Relaxed structures from a DFT study of interstitial O next to interstitial O in SiGe (F-43m)

They can include metastable forms and reference structures, such as a clean host or a free molecule. Learned potentials proposed many of the starting structures, and made any amorphous part.

A periodic cell (Ge128O2Si128), relaxed in HSE06:
258
Lattice="-11.1025 11.1025 11.1025 11.1025 -11.1025 11.1025 11.1025 11.1025 -11.1025" pbc="T T T"
Si 9.713 9.717 -9.713
Si 9.712 6.941 -6.938
Si 6.941 15.261 -6.928
Ge 5.559 8.326 -5.56
Ge 11.102 8.329 -5.554
Ge 8.319 11.105 -5.566
Ge 8.329 5.554 -5.549
Ge 13.901 5.573 -5.549
Ge 5.546 13.874 -5.548
Si 9.721 4.168 -4.165
Si 15.267 4.164 -4.161
Si 6.938 6.938 -4.163
Si 12.492 6.942 -4.166
Si 4.177 9.715 -4.178
Si 9.696 9.713 -4.182
Si 6.939 12.487 -4.167
Si 4.152 15.24 -4.145
Ge 13.88 2.775 -2.771
Ge 5.551 5.55 -2.776
Ge 11.106 5.555 -2.774
Ge 2.798 8.325 -2.797
Ge 8.326 8.326 -2.777
Ge 5.556 11.099 -2.779
Ge 11.073 11.102 -2.804
Ge 8.324 13.868 -2.773
Ge 2.763 19.424 -2.755
Ge 5.515 16.492 -2.613
Si 15.271 1.391 -1.383
Si 1.39 4.162 -1.39
Si 6.943 4.163 -1.391
Si 12.493 4.166 -1.386
Si 4.165 6.937 -1.388
Si 9.713 6.938 -1.388
Si 1.423 9.715 -1.419
Si 6.938 9.711 -1.388
Si 12.442 9.709 -1.432
Si 4.171 12.481 -1.385
Si 9.706 12.483 -1.392
Si 1.388 15.264 -1.386
Si 4.152 18.023 -1.362
Si 1.38 20.814 -1.374
Si 6.951 15.169 -1.29
Ge 13.884 0.003 0.005
Ge 19.43 0.002 0
Ge -0.002 2.78 0
Ge 5.555 2.774 -0.005
Ge 11.101 2.776 -0.004
Ge 16.658 2.781 0.002
Ge 2.778 5.547 0.001
Ge 8.327 5.55 -0.001
Ge 13.882 5.555 0.002
Ge 0.057 8.32 -0.049
Ge 5.553 8.323 0.001
Ge 11.099 8.323 0.001
Ge 2.788 11.097 -0.005
Ge 8.324 11.095 0.004
Ge 0.004 13.878 0.001
Ge 2.763 16.648 0.021
Ge -0.006 19.427 0.009
Ge 5.549 13.814 0.064
Si -1.291 9.734 1.31
Si 4.162 -1.385 1.388
Si 9.717 -1.383 1.387
Si 15.268 -1.387 1.388
Si 1.392 1.39 1.382
Si 6.941 1.388 1.385
Si 12.494 1.394 1.386
Si 18.043 1.391 1.388
Si -1.389 4.17 1.39
Si 4.168 4.159 1.384
Si 9.717 4.163 1.387
Si 15.278 4.177 1.391
Si 1.39 6.931 1.392
Si 6.941 6.936 1.388
Si 12.494 6.941 1.392
Si 4.166 9.707 1.392
Si 9.713 9.71 1.388
Si 6.943 12.447 1.431
Si 1.414 12.501 1.378
Si -1.383 15.273 1.382
Si 4.171 15.264 1.398
Si 1.381 18.042 1.4
Ge -2.62 8.32 2.652
Ge 2.776 -2.772 2.777
Ge 8.319 -2.761 2.774
Ge 13.879 -2.774 2.775
Ge 0.003 0.002 2.771
Ge 5.55 0.004 2.774
Ge 11.106 0.005 2.774
Ge 16.653 0.002 2.772
Ge -2.775 2.779 2.776
Ge 2.782 2.771 2.773
Ge 8.327 2.776 2.774
Ge 13.884 2.783 2.774
Ge 0.006 5.537 2.79
Ge 5.552 5.549 2.775
Ge 11.105 5.549 2.778
Ge 2.776 8.322 2.776
Ge 8.327 8.323 2.779
Ge 0.037 11.117 2.762
Ge 5.549 11.074 2.805
Ge 11.094 11.107 2.772
Ge -2.762 13.893 2.781
Ge 2.788 13.883 2.782
Ge 8.324 13.875 2.784
Ge -0.001 16.655 2.783
Si -1.291 12.569 4.144
Si 15.266 -4.161 4.161
Si 4.177 -4.149 4.163
Si 9.696 -4.144 4.166
Si 1.387 -1.385 4.163
Si 6.937 -1.377 4.163
Si 12.49 -1.387 4.161
Si 18.04 -1.387 4.153
Si -1.385 1.389 4.159
Si 4.165 1.388 4.163
Si 9.713 1.387 4.162
Si 15.264 1.388 4.161
Si 12.482 4.15 4.167
Si 1.397 4.152 4.163
Si 6.941 4.164 4.162
Si -1.382 6.926 4.167
Si 4.164 6.936 4.164
Si 9.717 6.937 4.164
Si 15.244 6.915 4.152
Si -3.755 9.654 4.224
Si 1.393 9.714 4.165
Si 6.942 9.697 4.182
Si 12.482 9.72 4.159
Si 4.166 12.487 4.171
Si 1.423 15.297 4.164
O -4.055 8.534 5.344
Ge 13.876 -5.547 5.549
Ge 11.102 -2.772 5.55
Ge 2.776 0.001 5.55
Ge 13.878 -0.001 5.548
Ge 5.551 2.778 5.549
Ge 2.773 5.553 5.549
Ge 8.326 -5.549 5.553
Ge 5.559 -2.766 5.553
Ge 8.327 0.003 5.551
Ge 0.002 2.772 5.552
Ge 11.097 2.767 5.554
Ge -2.798 5.548 5.577
Ge 13.865 5.531 5.557
Ge 8.328 5.551 5.551
Ge -0.002 8.328 5.551
Ge 5.55 8.316 5.562
Ge 11.103 8.327 5.552
Ge 2.776 11.102 5.556
Ge 8.327 11.1 5.556
Ge -2.62 11.226 5.558
Ge 0.057 13.928 5.558
Ge 5.553 13.878 5.556
Ge -5.713 8.003 5.875
Si 9.713 -6.939 6.941
Si 6.938 -4.163 6.94
Si 12.492 -4.16 6.937
Si 4.163 -1.385 6.937
Si 9.712 -1.388 6.937
Si 1.386 1.385 6.936
Si 6.939 1.393 6.936
Si 12.483 1.376 6.939
Si -1.39 4.158 6.937
Si 4.162 4.169 6.934
Si 9.715 4.164 6.938
Si 1.384 6.941 6.938
Si 6.941 6.935 6.944
Si 12.49 6.938 6.941
Si 4.164 9.715 6.942
Si 9.717 9.714 6.942
Si -4.15 12.492 6.909
Si 1.39 12.487 6.948
Si 6.941 12.49 6.942
Si -6.961 9.726 6.964
Si -1.382 9.711 6.952
Si -4.198 6.723 7.155
Ge 8.327 -8.326 8.329
Ge 5.551 -5.55 8.329
Ge 11.106 -5.552 8.323
Ge 2.774 -2.773 8.323
Ge 8.329 -2.777 8.324
Ge 5.549 0.006 8.322
Ge 11.101 -0.007 8.325
Ge 2.77 2.785 8.318
Ge 8.327 2.779 8.324
Ge 13.865 2.755 8.333
Ge -0.007 5.554 8.325
Ge 5.548 5.552 8.326
Ge 11.103 5.55 8.328
Ge -2.798 8.302 8.33
Ge 2.773 8.329 8.326
Ge 8.328 8.327 8.328
Ge -5.527 11.099 8.316
Ge 0.006 11.088 8.341
Ge 5.552 11.104 8.329
Ge -8.323 13.876 8.323
Ge -2.778 13.879 8.317
Si 9.717 -9.714 9.715
Si 6.943 -6.935 9.715
Si 4.164 -4.16 9.714
Si 9.721 -4.162 9.71
Si 6.94 -1.382 9.704
Si 4.155 1.396 9.7
Si 9.719 1.394 9.708
Si 1.381 4.168 9.71
Si 6.937 4.169 9.709
Si -1.39 6.941 9.721
Si 4.162 6.945 9.71
Si 9.715 6.94 9.714
Si -4.161 9.704 9.72
Si 1.397 9.715 9.726
Si 6.941 9.717 9.715
Si -6.927 12.488 9.701
Si -1.389 12.489 9.709
Ge 2.693 0.024 11.023
Ge 8.324 -5.541 11.102
Ge 5.548 -2.759 11.094
Ge 8.341 -0.005 11.088
Ge -0.021 2.787 11.092
Ge 5.547 2.785 11.094
Ge -2.778 5.549 11.113
Ge 2.77 5.561 11.093
Ge 8.327 5.554 11.099
Ge -5.557 8.324 11.107
Ge 0.002 8.327 11.106
Ge 5.551 8.329 11.1
Ge -8.321 11.105 11.095
Ge -2.775 11.103 11.1
Si 4.055 -1.372 12.375
Si 6.952 -4.133 12.489
Si 1.358 1.403 12.476
Si 6.964 1.406 12.472
Si -1.396 4.168 12.498
Si 4.155 4.178 12.482
Si -4.164 6.943 12.494
Si 1.386 6.942 12.493
Si 6.939 6.942 12.486
Ge 5.265 0.207 13.671
Ge 5.575 -5.54 13.882
Ge 2.775 -2.757 13.875
Ge 2.693 2.855 13.854
Ge -5.546 5.555 13.882
Ge -0.029 5.58 13.879
Ge 5.549 5.557 13.873
Ge 8.327 8.327 13.875
O 5.879 -0.987 14.865
Si -1.39 1.388 15.271
Si 4.055 1.503 15.25
Si -4.164 4.164 15.27
Si 1.34 4.208 15.272
Si 6.94 4.174 15.261
Ge 2.775 0.004 16.636
Ge 5.548 2.784 16.637
Ge -0.003 2.775 16.658
Si 1.391 1.384 18.04
Si 4.164 4.165 18.038
Ge 0.003 -0.002 19.432

A periodic cell (Ge128O2Si128), relaxed in DD-r2SCAN (7.7% exact exchange):
258
Lattice="-11.0769 11.0769 11.0769 11.0769 -11.0769 11.0769 11.0769 11.0769 -11.0769" pbc="T T T"
Si 9.689 9.694 -9.691
Si 9.689 6.925 -6.923
Si 6.924 15.226 -6.912
Ge 8.299 11.079 -5.553
Ge 8.308 5.542 -5.537
Ge 13.867 5.56 -5.537
Ge 5.545 8.307 -5.547
Ge 11.075 8.309 -5.542
Si 9.698 4.159 -4.155
Si 15.231 4.155 -4.151
Si 6.92 6.922 -4.154
Si 12.462 6.926 -4.157
Si 9.673 9.69 -4.173
Si 6.921 12.458 -4.157
Si 4.141 15.204 -4.135
Ge 13.847 2.769 -2.765
Ge 5.537 5.537 -2.77
Ge 11.079 5.542 -2.768
Ge 2.79 8.306 -2.79
Ge 8.305 8.306 -2.771
Ge 5.542 11.073 -2.773
Ge 11.046 11.076 -2.797
Ge 8.304 13.836 -2.766
Ge 2.756 19.379 -2.75
Ge 5.499 16.452 -2.606
Si 15.234 1.388 -1.38
Si 1.386 4.152 -1.387
Si 6.925 4.153 -1.388
Si 12.463 4.156 -1.383
Si 4.154 6.921 -1.385
Si 9.69 6.922 -1.385
Si 1.418 9.692 -1.415
Si 6.921 9.688 -1.385
Si 12.412 9.686 -1.429
Si 4.161 12.452 -1.382
Si 9.683 12.454 -1.389
Si 1.383 15.229 -1.383
Si 4.141 17.981 -1.358
Si 1.376 20.765 -1.371
Si 6.933 15.133 -1.287
Ge 13.851 0.003 0.004
Ge 19.384 0.002 0
Ge 5.542 2.767 -0.005
Ge 11.074 2.77 -0.004
Ge 16.618 2.775 0.003
Ge 2.77 5.534 0.001
Ge 8.307 5.537 -0.001
Ge 13.849 5.543 0.003
Ge 0.056 8.301 -0.049
Ge 5.539 8.304 0.001
Ge 11.072 8.304 0.001
Ge 2.78 11.071 -0.005
Ge 8.304 11.069 0.004
Ge 0.002 13.846 0
Ge 2.755 16.609 0.021
Ge -0.007 19.383 0.008
Ge 5.535 13.782 0.064
Si -1.29 9.711 1.307
Si 4.151 -1.382 1.384
Si 9.694 -1.38 1.383
Si 15.231 -1.383 1.385
Si 1.387 1.387 1.379
Si 6.923 1.384 1.382
Si 12.464 1.391 1.383
Si 18 1.387 1.385
Si 4.157 4.15 1.381
Si -1.388 4.161 1.387
Si 9.693 4.154 1.384
Si 15.242 4.168 1.388
Si 1.385 6.915 1.388
Si 6.923 6.92 1.385
Si 12.464 6.925 1.389
Si 4.155 9.685 1.388
Si 9.689 9.687 1.385
Si 6.925 12.418 1.428
Si 1.409 12.472 1.375
Si -1.381 15.238 1.379
Si 4.161 15.228 1.395
Si 1.376 18.001 1.397
Ge -2.618 8.305 2.646
Ge 2.768 -2.766 2.771
Ge 8.299 -2.754 2.768
Ge 13.845 -2.767 2.769
Ge 0.002 0.002 2.765
Ge 5.536 0.004 2.767
Ge 11.079 0.005 2.768
Ge 16.613 0.002 2.766
Ge -2.77 2.772 2.769
Ge 2.774 2.765 2.767
Ge 8.307 2.77 2.767
Ge 13.851 2.777 2.767
Ge 0.004 5.525 2.784
Ge 5.538 5.537 2.768
Ge 11.079 5.537 2.771
Ge 2.768 8.303 2.77
Ge 8.307 8.303 2.772
Ge 5.535 11.048 2.798
Ge 0.035 11.091 2.755
Ge 11.067 11.081 2.765
Ge 8.304 13.842 2.778
Ge -2.756 13.861 2.774
Ge 2.78 13.851 2.776
Ge -0.002 16.617 2.777
Si 17.997 -1.384 4.143
Si -1.383 1.386 4.149
Si 15.21 6.9 4.143
Si 12.453 9.698 4.149
Si -1.29 12.54 4.135
Si 15.229 -4.152 4.152
Si 4.166 -4.139 4.154
Si 9.672 -4.134 4.156
Si 1.383 -1.382 4.153
Si 6.92 -1.373 4.153
Si 12.46 -1.383 4.152
Si 4.154 1.385 4.153
Si 9.689 1.384 4.152
Si 15.228 1.385 4.151
Si 1.392 4.143 4.154
Si 12.453 4.141 4.158
Si 6.923 4.154 4.152
Si -1.383 6.912 4.157
Si 4.153 6.92 4.154
Si 9.694 6.921 4.155
Si -3.753 9.634 4.213
Si 1.388 9.691 4.155
Si 6.924 9.674 4.172
Si 4.155 12.458 4.162
Si 9.689 12.461 4.159
Si 1.418 15.262 4.154
O -4.043 8.515 5.332
Ge 8.305 -5.536 5.54
Ge 13.843 -5.534 5.536
Ge 5.545 -2.76 5.54
Ge 11.075 -2.766 5.537
Ge 2.768 0.001 5.537
Ge 8.307 0.003 5.538
Ge 13.845 -0.001 5.535
Ge 0.001 2.765 5.539
Ge 5.537 2.772 5.536
Ge 11.07 2.761 5.541
Ge 16.609 2.765 5.542
Ge 2.765 5.54 5.536
Ge 8.307 5.538 5.538
Ge 13.833 5.519 5.544
Ge -0.005 8.309 5.537
Ge 5.536 8.297 5.549
Ge 11.077 8.308 5.539
Ge 2.768 11.077 5.543
Ge 8.307 11.074 5.543
Ge -2.618 11.201 5.542
Ge 5.539 13.846 5.543
Ge 0.056 13.895 5.545
Ge -2.793 5.535 5.565
Ge -5.7 7.982 5.865
Si 9.69 -6.923 6.925
Si 6.92 -4.154 6.924
Si 12.462 -4.15 6.92
Si 4.152 -1.382 6.921
Si 9.689 -1.385 6.921
Si 15.243 -1.384 6.909
Si 1.381 1.382 6.92
Si 6.922 1.39 6.92
Si 12.453 1.373 6.923
Si -1.387 4.148 6.922
Si 4.151 4.159 6.918
Si 9.692 4.155 6.922
Si 1.379 6.925 6.921
Si 6.924 6.918 6.928
Si 12.46 6.922 6.925
Si -6.944 9.703 6.946
Si -1.383 9.689 6.934
Si 4.153 9.692 6.926
Si 9.694 9.692 6.925
Si -4.142 12.463 6.892
Si 1.385 12.458 6.932
Si 6.923 12.461 6.926
Si -4.189 6.704 7.143
Ge 8.307 -8.307 8.31
Ge 5.537 -5.538 8.309
Ge 11.079 -5.54 8.304
Ge 2.766 -2.766 8.304
Ge 8.308 -2.771 8.305
Ge 5.536 0.006 8.302
Ge 11.075 -0.007 8.306
Ge 13.832 2.748 8.314
Ge 2.763 2.779 8.299
Ge 8.306 2.773 8.305
Ge -0.008 5.541 8.306
Ge 5.534 5.539 8.307
Ge 11.076 5.538 8.309
Ge -2.793 8.282 8.312
Ge 2.765 8.31 8.306
Ge 8.307 8.308 8.308
Ge -5.515 11.072 8.296
Ge 0.004 11.063 8.321
Ge 5.538 11.078 8.31
Ge -8.305 13.844 8.304
Ge -2.773 13.847 8.297
Si 9.693 -9.691 9.693
Si 6.925 -6.919 9.693
Si 9.698 -4.152 9.688
Si 4.153 -4.15 9.691
Si 6.923 -1.379 9.682
Si 4.144 1.393 9.678
Si 9.696 1.391 9.686
Si 1.377 4.158 9.688
Si 6.92 4.159 9.688
Si -1.387 6.925 9.699
Si 4.151 6.929 9.687
Si 9.692 6.924 9.692
Si -4.153 9.681 9.697
Si 1.392 9.693 9.703
Si 6.923 9.694 9.692
Si -6.911 12.459 9.678
Si -1.388 12.46 9.686
Ge 2.685 0.024 10.997
Ge 11.074 -8.303 11.077
Ge 8.304 -5.528 11.076
Ge 5.534 -2.751 11.069
Ge 8.321 -0.005 11.062
Ge -0.023 2.78 11.066
Ge 5.533 2.777 11.07
Ge -2.773 5.535 11.087
Ge 2.763 5.548 11.068
Ge 8.307 5.541 11.074
Ge -5.545 8.305 11.081
Ge 0.001 8.308 11.081
Ge 5.537 8.31 11.074
Ge -8.303 11.079 11.07
Ge -2.77 11.077 11.074
Si 4.043 -1.369 12.346
Si 1.354 1.4 12.447
Si 6.948 1.4 12.446
Si 6.934 -4.122 12.461
Si -1.394 4.158 12.47
Si 4.144 4.169 12.454
Si -4.155 6.927 12.465
Si 1.381 6.926 12.465
Si 6.922 6.926 12.457
Ge 5.249 0.208 13.639
Ge 2.769 -2.751 13.843
Ge 2.685 2.849 13.822
Ge 5.536 5.544 13.841
Ge -0.03 5.567 13.847
Ge 8.307 8.308 13.843
Ge 5.562 -5.526 13.851
Ge -5.535 5.542 13.85
O 5.852 -0.99 14.837
Si 4.043 1.501 15.215
Si -4.156 4.154 15.235
Si 1.335 4.199 15.237
Si 6.923 4.164 15.226
Ge 2.769 0.003 16.597
Ge -0.005 2.769 16.62
Ge 5.534 2.777 16.598
Si 1.387 1.38 17.998
Si 4.153 4.155 17.996
Ge 0.002 -0.002 19.387

A periodic cell (Ge128O2Si128), relaxed in r2SCAN:
258
Lattice="-11.0934 11.0934 11.0934 11.0934 -11.0934 11.0934 11.0934 11.0934 -11.0934" pbc="T T T"
Si 9.704 9.709 -9.705
Si 9.703 6.935 -6.933
Si 6.935 15.249 -6.922
Ge 5.554 8.319 -5.556
Ge 8.311 11.095 -5.562
Ge 8.321 5.55 -5.545
Ge 13.888 5.568 -5.545
Ge 11.091 8.322 -5.55
Si 9.712 4.165 -4.161
Si 15.254 4.161 -4.158
Si 6.931 6.933 -4.16
Si 12.481 6.936 -4.163
Si 9.687 9.705 -4.179
Si 6.932 12.477 -4.163
Si 4.147 15.226 -4.141
Ge 13.868 2.773 -2.769
Ge 5.545 5.545 -2.774
Ge 11.096 5.551 -2.772
Ge 2.795 8.319 -2.795
Ge 8.318 8.319 -2.775
Ge 5.551 11.089 -2.777
Ge 11.063 11.093 -2.802
Ge 8.316 13.856 -2.77
Ge 2.76 19.408 -2.754
Ge 5.507 16.476 -2.609
Si 15.257 1.39 -1.382
Si 1.388 4.158 -1.389
Si 6.936 4.16 -1.39
Si 12.481 4.162 -1.385
Si 4.16 6.931 -1.388
Si 9.704 6.932 -1.387
Si 1.421 9.706 -1.417
Si 6.932 9.702 -1.387
Si 12.43 9.701 -1.431
Si 4.167 12.47 -1.384
Si 9.697 12.472 -1.391
Si 1.385 15.252 -1.385
Si 4.147 18.008 -1.36
Si 1.378 20.796 -1.373
Si 6.944 15.156 -1.289
Ge 13.871 0.003 0.004
Ge 19.413 0.002 0
Ge 5.55 2.771 -0.005
Ge 11.09 2.774 -0.004
Ge 16.643 2.779 0.003
Ge 2.775 5.543 0.001
Ge 8.319 5.545 -0.001
Ge 13.869 5.551 0.003
Ge 0.056 8.314 -0.049
Ge 5.547 8.316 0.001
Ge 11.089 8.316 0
Ge 2.785 11.087 -0.005
Ge 8.316 11.085 0.004
Ge 0.002 13.867 0
Ge 2.759 16.633 0.021
Ge -0.007 19.411 0.008
Ge 5.543 13.802 0.065
Si -1.292 9.725 1.309
Si 4.157 -1.384 1.386
Si 9.708 -1.382 1.385
Si 15.254 -1.385 1.387
Si 1.389 1.389 1.381
Si 6.934 1.387 1.384
Si 12.482 1.393 1.384
Si 18.027 1.389 1.387
Si -1.39 4.167 1.389
Si 4.163 4.156 1.383
Si 9.708 4.16 1.386
Si 15.265 4.174 1.39
Si 1.387 6.925 1.39
Si 6.934 6.931 1.387
Si 12.483 6.936 1.391
Si 4.161 9.699 1.391
Si 9.704 9.701 1.387
Si 6.935 12.437 1.43
Si 1.411 12.49 1.377
Si -1.383 15.26 1.381
Si 4.167 15.25 1.397
Si 1.378 18.028 1.399
Ge -2.623 8.318 2.65
Ge 2.773 -2.77 2.775
Ge 8.311 -2.758 2.772
Ge 13.866 -2.772 2.773
Ge 0.002 0.002 2.769
Ge 5.544 0.004 2.771
Ge 11.095 0.005 2.772
Ge 16.637 0.002 2.77
Ge -2.774 2.777 2.773
Ge 2.778 2.769 2.771
Ge 8.319 2.774 2.772
Ge 13.871 2.781 2.771
Ge 0.004 5.534 2.788
Ge 5.546 5.545 2.772
Ge 11.095 5.545 2.775
Ge 2.772 8.315 2.774
Ge 8.319 8.315 2.777
Ge 0.035 11.108 2.759
Ge 5.543 11.064 2.803
Ge 11.084 11.098 2.769
Ge -2.759 13.882 2.779
Ge 2.785 13.872 2.78
Ge 8.316 13.863 2.782
Ge -0.002 16.642 2.781
Si 18.024 -1.386 4.149
Si 15.233 6.911 4.149
Si -1.292 12.558 4.142
Si 15.252 -4.158 4.158
Si 4.172 -4.145 4.16
Si 9.687 -4.14 4.162
Si 1.385 -1.384 4.159
Si 6.93 -1.375 4.16
Si 12.478 -1.385 4.158
Si -1.385 1.388 4.155
Si 4.16 1.387 4.159
Si 9.704 1.386 4.158
Si 15.25 1.387 4.157
Si 1.394 4.15 4.16
Si 12.471 4.147 4.164
Si 6.934 4.16 4.158
Si -1.385 6.923 4.162
Si 4.159 6.931 4.16
Si 9.708 6.931 4.161
Si -3.76 9.649 4.219
Si 1.39 9.706 4.161
Si 6.934 9.688 4.179
Si 12.471 9.712 4.155
Si 4.161 12.476 4.168
Si 9.704 12.48 4.166
Si 1.421 15.284 4.16
O -4.046 8.525 5.34
Ge 8.318 -5.545 5.548
Ge 13.863 -5.542 5.544
Ge 5.554 -2.764 5.548
Ge 11.091 -2.77 5.545
Ge 2.773 0.001 5.545
Ge 8.319 0.004 5.546
Ge 13.866 -0.001 5.543
Ge 0.001 2.769 5.547
Ge 5.545 2.776 5.544
Ge 11.087 2.765 5.549
Ge 16.633 2.769 5.55
Ge 2.769 5.548 5.545
Ge 8.32 5.546 5.547
Ge -0.005 8.322 5.545
Ge 11.094 8.32 5.547
Ge -2.623 11.218 5.55
Ge -2.796 5.543 5.573
Ge 13.854 5.528 5.552
Ge 5.544 8.309 5.558
Ge 2.772 11.093 5.552
Ge 8.319 11.09 5.551
Ge 0.056 13.916 5.553
Ge 5.547 13.866 5.551
Ge -5.71 7.992 5.875
Si 9.704 -6.933 6.935
Si 6.931 -4.16 6.934
Si 12.481 -4.156 6.931
Si 4.159 -1.384 6.931
Si 9.703 -1.387 6.932
Si 15.265 -1.386 6.919
Si 1.383 1.384 6.931
Si 6.932 1.392 6.931
Si 12.472 1.375 6.933
Si -1.389 4.154 6.932
Si 4.157 4.165 6.928
Si 9.706 4.161 6.932
Si 1.381 6.935 6.932
Si 6.934 6.928 6.939
Si 12.478 6.932 6.935
Si -1.385 9.704 6.944
Si 4.159 9.707 6.936
Si 9.708 9.706 6.936
Si -4.149 12.482 6.902
Si 1.387 12.477 6.942
Si 6.934 12.48 6.936
Si -6.954 9.718 6.956
Si -4.194 6.713 7.154
Ge 8.319 -8.319 8.322
Ge 5.545 -5.546 8.322
Ge 11.095 -5.548 8.316
Ge 2.77 -2.77 8.316
Ge 8.321 -2.775 8.317
Ge 5.544 0.006 8.315
Ge 11.091 -0.007 8.318
Ge 2.767 2.783 8.311
Ge 8.319 2.777 8.318
Ge 13.852 2.752 8.327
Ge -0.008 5.549 8.318
Ge 5.542 5.547 8.32
Ge 11.093 5.546 8.321
Ge -2.796 8.294 8.324
Ge 2.769 8.322 8.319
Ge 8.32 8.32 8.321
Ge -5.523 11.089 8.308
Ge 0.003 11.079 8.333
Ge 5.546 11.095 8.322
Ge -8.318 13.864 8.316
Ge -2.777 13.868 8.31
Si 9.708 -9.706 9.707
Si 6.936 -6.929 9.708
Si 4.159 -4.156 9.706
Si 9.712 -4.158 9.702
Si 6.934 -1.381 9.697
Si 4.151 1.395 9.692
Si 9.71 1.393 9.7
Si 1.379 4.165 9.702
Si 6.93 4.165 9.702
Si -1.389 6.935 9.713
Si 4.157 6.939 9.702
Si 9.706 6.935 9.706
Si -4.159 9.696 9.711
Si 1.394 9.707 9.717
Si 6.934 9.708 9.707
Si -6.922 12.477 9.693
Si -1.39 12.478 9.7
Ge 2.688 0.024 11.013
Ge 11.09 -8.316 11.093
Ge 8.316 -5.536 11.093
Ge 5.542 -2.756 11.085
Ge 8.334 -0.005 11.079
Ge -0.023 2.784 11.082
Ge 5.542 2.78 11.087
Ge -2.777 5.544 11.104
Ge 8.319 5.549 11.09
Ge 2.767 5.556 11.084
Ge -5.553 8.317 11.098
Ge 0.001 8.32 11.098
Ge 5.545 8.323 11.091
Ge -8.315 11.096 11.086
Ge -2.774 11.094 11.09
Si 4.049 -1.371 12.364
Si 6.945 -4.128 12.479
Si 1.356 1.402 12.465
Si 6.959 1.402 12.465
Si -1.396 4.164 12.488
Si 4.151 4.175 12.472
Si -4.162 6.937 12.483
Si 1.383 6.936 12.483
Si 6.932 6.936 12.475
Ge 5.255 0.209 13.659
Ge 2.688 2.854 13.843
Ge 5.57 -5.535 13.871
Ge 2.773 -2.755 13.863
Ge -5.543 5.551 13.871
Ge -0.031 5.575 13.868
Ge 5.544 5.552 13.861
Ge 8.319 8.321 13.863
O 5.854 -0.994 14.863
Si 4.049 1.504 15.238
Si 6.934 4.171 15.248
Si -4.162 4.16 15.258
Si 1.337 4.205 15.259
Ge 2.773 0.004 16.622
Ge -0.005 2.773 16.644
Ge 5.542 2.782 16.623
Si 1.389 1.383 18.025
Si 4.159 4.161 18.023
Ge 0.002 -0.002 19.415
